Relaxed structures from a DFT study of CHCO adsorbed on Ru(0001)

They can include metastable forms and reference structures, such as a clean host or a free molecule. Learned potentials proposed many of the starting structures, and made any amorphous part.

A slab (C2HORu64), relaxed in rev-vdW-DF2 with the first 32 atoms held:
68
Lattice="10.8425 0 0 -5.4212 9.3898 0 0 0 22.5" pbc="T T F"
Ru 0 1.565 6
Ru 2.711 1.565 6
Ru 5.421 1.565 6
Ru 8.132 1.565 6
Ru -1.355 3.912 6
Ru 1.355 3.912 6
Ru 4.066 3.912 6
Ru 6.777 3.912 6
Ru -2.711 6.26 6
Ru 0 6.26 6
Ru 2.711 6.26 6
Ru 5.421 6.26 6
Ru -4.066 8.607 6
Ru -1.355 8.607 6
Ru 1.355 8.607 6
Ru 4.066 8.607 6
Ru 1.355 0.783 8.138
Ru 4.066 0.783 8.138
Ru 6.777 0.783 8.138
Ru 9.487 0.783 8.138
Ru 0 3.13 8.138
Ru 2.711 3.13 8.138
Ru 5.421 3.13 8.138
Ru 8.132 3.13 8.138
Ru -1.355 5.477 8.138
Ru 1.355 5.477 8.138
Ru 4.066 5.477 8.138
Ru 6.777 5.477 8.138
Ru -2.711 7.825 8.138
Ru 0 7.825 8.138
Ru 2.711 7.825 8.138
Ru 5.421 7.825 8.138
Ru 2.718 6.256 10.244
Ru 0.009 1.561 10.274
Ru 2.712 1.557 10.273
Ru 5.433 1.562 10.271
Ru 8.137 1.558 10.267
Ru -1.346 3.908 10.264
Ru 1.361 3.916 10.28
Ru 4.071 3.894 10.254
Ru 6.78 3.907 10.267
Ru -2.703 6.258 10.274
Ru 0.015 6.251 10.28
Ru 5.424 6.26 10.274
Ru -4.057 8.605 10.257
Ru -1.351 8.6 10.275
Ru 1.35 8.611 10.251
Ru 4.074 8.598 10.274
Ru 1.353 0.774 12.327
Ru 4.076 0.786 12.33
Ru 6.782 0.771 12.329
Ru 9.492 0.815 12.335
Ru -0.004 3.119 12.331
Ru 2.714 3.08 12.322
Ru 5.417 3.133 12.33
Ru 8.137 3.13 12.325
Ru -1.362 5.474 12.328
Ru 6.804 5.461 12.332
Ru -2.715 7.819 12.325
Ru -0.032 7.841 12.323
Ru 4.15 5.424 12.377
Ru 1.332 5.462 12.396
Ru 5.376 7.791 12.396
Ru 2.714 7.924 12.381
C 2.798 6.295 13.818
C 4.02 7.018 13.924
O 1.872 5.765 14.509
H 4.417 7.245 14.922

A slab (C2HORu64), relaxed in rev-vdW-DF2 with the first 32 atoms held:
68
Lattice="10.8425 0 0 -5.4212 9.3898 0 0 0 22.5" pbc="T T F"
Ru 0 1.565 6
Ru 2.711 1.565 6
Ru 5.421 1.565 6
Ru 8.132 1.565 6
Ru -1.355 3.912 6
Ru 1.355 3.912 6
Ru 4.066 3.912 6
Ru 6.777 3.912 6
Ru -2.711 6.26 6
Ru 0 6.26 6
Ru 2.711 6.26 6
Ru 5.421 6.26 6
Ru -4.066 8.607 6
Ru -1.355 8.607 6
Ru 1.355 8.607 6
Ru 4.066 8.607 6
Ru 1.355 0.783 8.138
Ru 4.066 0.783 8.138
Ru 6.777 0.783 8.138
Ru 9.487 0.783 8.138
Ru 0 3.13 8.138
Ru 2.711 3.13 8.138
Ru 5.421 3.13 8.138
Ru 8.132 3.13 8.138
Ru -1.355 5.477 8.138
Ru 1.355 5.477 8.138
Ru 4.066 5.477 8.138
Ru 6.777 5.477 8.138
Ru -2.711 7.825 8.138
Ru 0 7.825 8.138
Ru 2.711 7.825 8.138
Ru 5.421 7.825 8.138
Ru 2.717 1.559 10.244
Ru 0.017 1.556 10.279
Ru 5.43 1.557 10.269
Ru 8.137 1.563 10.27
Ru -1.354 3.905 10.274
Ru 1.357 3.92 10.251
Ru 4.07 3.911 10.269
Ru 6.787 3.911 10.272
Ru -2.709 6.252 10.274
Ru 0.008 6.254 10.268
Ru 2.719 6.254 10.27
Ru 5.429 6.252 10.27
Ru -4.06 8.613 10.277
Ru -1.343 8.592 10.256
Ru 1.361 8.605 10.269
Ru 4.077 8.604 10.266
Ru 6.805 0.755 12.328
Ru 9.5 0.78 12.328
Ru -0.013 3.137 12.326
Ru 8.145 3.121 12.328
Ru -1.348 5.477 12.329
Ru 1.365 5.47 12.326
Ru 4.062 5.514 12.331
Ru 6.783 5.488 12.329
Ru -2.709 7.796 12.325
Ru 0.003 7.828 12.325
Ru 2.716 7.827 12.326
Ru 5.426 7.829 12.33
Ru 4.08 0.709 12.379
Ru 1.357 0.782 12.394
Ru 5.455 3.143 12.403
Ru 2.661 3.164 12.382
C 2.824 1.6 13.892
C 4.024 2.357 13.879
O 4.935 2.871 14.578
H 2.366 1.326 14.851

A slab (C2HORu64), relaxed in rev-vdW-DF2 with the first 32 atoms held:
68
Lattice="10.8425 0 0 -5.4212 9.3898 0 0 0 22.5" pbc="T T F"
Ru 0 1.565 6
Ru 2.711 1.565 6
Ru 5.421 1.565 6
Ru 8.132 1.565 6
Ru -1.355 3.912 6
Ru 1.355 3.912 6
Ru 4.066 3.912 6
Ru 6.777 3.912 6
Ru -2.711 6.26 6
Ru 0 6.26 6
Ru 2.711 6.26 6
Ru 5.421 6.26 6
Ru -4.066 8.607 6
Ru -1.355 8.607 6
Ru 1.355 8.607 6
Ru 4.066 8.607 6
Ru 1.355 0.783 8.138
Ru 4.066 0.783 8.138
Ru 6.777 0.783 8.138
Ru 9.487 0.783 8.138
Ru 0 3.13 8.138
Ru 2.711 3.13 8.138
Ru 5.421 3.13 8.138
Ru 8.132 3.13 8.138
Ru -1.355 5.477 8.138
Ru 1.355 5.477 8.138
Ru 4.066 5.477 8.138
Ru 6.777 5.477 8.138
Ru -2.711 7.825 8.138
Ru 0 7.825 8.138
Ru 2.711 7.825 8.138
Ru 5.421 7.825 8.138
Ru 4.074 8.604 10.245
Ru 0.008 1.556 10.274
Ru 2.72 1.563 10.257
Ru 5.426 1.558 10.275
Ru 8.126 1.568 10.251
Ru -1.351 3.906 10.267
Ru 1.364 3.908 10.274
Ru 4.067 3.905 10.273
Ru 6.788 3.909 10.271
Ru 5.426 6.242 10.254
Ru -2.707 6.255 10.267
Ru 0.009 6.256 10.264
Ru 2.716 6.264 10.28
Ru -4.063 8.607 10.273
Ru -1.348 8.605 10.274
Ru 1.37 8.599 10.28
Ru 4.062 0.777 12.325
Ru 6.745 0.799 12.323
Ru 2.709 3.121 12.327
Ru 5.431 3.134 12.33
Ru 8.137 3.118 12.329
Ru 0.005 3.163 12.335
Ru 4.069 5.428 12.322
Ru -1.351 5.478 12.325
Ru 1.351 5.467 12.331
Ru 6.772 5.48 12.33
Ru -2.683 7.808 12.332
Ru -0.007 7.821 12.328
Ru 1.31 0.749 12.396
Ru 9.49 0.881 12.38
Ru 2.687 7.81 12.397
Ru 5.505 7.772 12.377
C 4.154 8.643 13.818
C 5.376 9.365 13.924
O 3.227 8.115 14.509
H 0.35 0.204 14.923

A slab (C2HORu64), relaxed in rev-vdW-DF2 with the first 32 atoms held:
68
Lattice="10.8425 0 0 -5.4212 9.3898 0 0 0 22.5" pbc="T T F"
Ru 0 1.565 6
Ru 2.711 1.565 6
Ru 5.421 1.565 6
Ru 8.132 1.565 6
Ru -1.355 3.912 6
Ru 1.355 3.912 6
Ru 4.066 3.912 6
Ru 6.777 3.912 6
Ru -2.711 6.26 6
Ru 0 6.26 6
Ru 2.711 6.26 6
Ru 5.421 6.26 6
Ru -4.066 8.607 6
Ru -1.355 8.607 6
Ru 1.355 8.607 6
Ru 4.066 8.607 6
Ru 1.355 0.783 8.138
Ru 4.066 0.783 8.138
Ru 6.777 0.783 8.138
Ru 9.487 0.783 8.138
Ru 0 3.13 8.138
Ru 2.711 3.13 8.138
Ru 5.421 3.13 8.138
Ru 8.132 3.13 8.138
Ru -1.355 5.477 8.138
Ru 1.355 5.477 8.138
Ru 4.066 5.477 8.138
Ru 6.777 5.477 8.138
Ru -2.711 7.825 8.138
Ru 0 7.825 8.138
Ru 2.711 7.825 8.138
Ru 5.421 7.825 8.138
Ru 2.718 1.56 10.245
Ru -0.005 1.568 10.251
Ru 5.44 1.569 10.254
Ru 8.141 1.557 10.271
Ru -1.347 3.912 10.275
Ru 1.37 3.904 10.28
Ru 4.066 3.906 10.28
Ru 6.784 3.915 10.273
Ru -2.704 6.253 10.257
Ru 0.006 6.255 10.274
Ru 2.719 6.254 10.264
Ru 5.43 6.255 10.274
Ru -4.054 8.604 10.274
Ru -1.354 8.605 10.273
Ru 1.362 8.607 10.267
Ru 4.074 8.607 10.267
Ru 6.773 0.785 12.33
Ru 9.5 0.783 12.329
Ru -0.029 3.149 12.323
Ru 8.134 3.119 12.33
Ru 5.466 3.152 12.322
Ru -1.352 5.484 12.325
Ru 1.355 5.485 12.328
Ru 4.073 5.486 12.331
Ru 6.783 5.484 12.327
Ru 0.028 7.81 12.332
Ru 2.713 7.821 12.325
Ru 5.396 7.804 12.335
Ru 1.272 0.731 12.381
Ru 4.154 0.736 12.377
Ru 2.713 3.158 12.396
Ru -2.704 7.88 12.396
C 2.725 1.471 13.818
C 2.71 0.052 13.923
O 2.72 2.539 14.508
H -2.711 8.984 14.921
